Relaxed point defects in Na4AlSe3 (C2/m)

Each is one defect in a periodic cell, named by the atoms that it adds and removes. Nearby atoms may have rearranged, and its site needn't be the most stable one. Unless it was free, the lattice is the bulk crystal's, which may come from another functional.

One Se vacancy (Al8Na32Se23), relaxed in r2SCAN+rVV10:
63
Lattice="4.9311 -6.4661 -7.0939 -4.9311 -6.4661 7.0939 -12.3984 19.3983 -7.0523" pbc="T T T"
Na -6.382 10.826 -11.793
Na -9.109 10.85 -9.484
Na -4.831 4.411 -9.341
Se -10.691 8.505 -8.776
Se -6.546 6.531 -8.588
Se -10.867 12.915 -8.555
Al -11.163 6.49 -7.45
Na -8.121 8.614 -7.155
Na -12.385 15.072 -7.057
Na -3.809 2.132 -7.044
Na -8.014 4.376 -7.045
Al -0.63 -0.125 -6.671
Al -9.274 12.895 -6.674
Al -5.025 6.722 -6.576
Se -5.262 -0.108 -5.57
Se -9.567 6.485 -5.569
Se -1.087 1.996 -5.485
Se -5.401 4.461 -5.465
Se 3.235 -4.394 -5.401
Se -1.172 -2.111 -5.369
Se -9.737 10.871 -5.369
Se -9.746 14.951 -5.423
Na -2.64 4.383 -4.78
Na 1.621 -2.098 -4.66
Na -6.953 2.107 -4.743
Na -11.321 8.559 -4.631
Na -6.976 10.739 -4.604
Na 1.597 -6.411 -4.363
Na -2.729 -0.005 -4.361
Na -6.929 6.665 -4.36
Na -11.379 12.914 -4.353
Na -1.016 -6.434 -2.73
Na -5.344 0.022 -2.701
Na -9.647 6.408 -2.723
Na -14.004 12.916 -2.705
Na -9.68 2.055 -2.452
Na -5.353 4.393 -2.524
Na -1.101 -2.126 -2.368
Na -14.048 8.57 -2.311
Na -5.472 -4.299 -1.754
Se -6.93 2.095 -1.717
Se -2.672 -4.455 -1.641
Se -6.991 -1.958 -1.624
Se -11.262 4.361 -1.637
Se -11.266 8.445 -1.646
Se -15.645 10.902 -1.624
Se -2.782 0.04 -1.497
Se -7.123 6.417 -1.495
Al -3.112 -6.534 -0.392
Al -7.505 0.116 -0.368
Al -11.762 6.405 -0.375
Na -8.552 4.294 -0.106
Na 0.009 -8.666 -0.016
Na -4.349 2.221 -0.013
Na -4.311 -1.975 0.074
Al -1.207 0.049 0.401
Se -1.531 -6.5 1.485
Se -5.9 0.101 1.518
Se -1.704 -1.995 1.676
Na -3.242 -4.367 2.338
Na -7.935 1.998 2.448
Na -5.97 -4.365 4.634
Se -7.536 -2.053 5.371
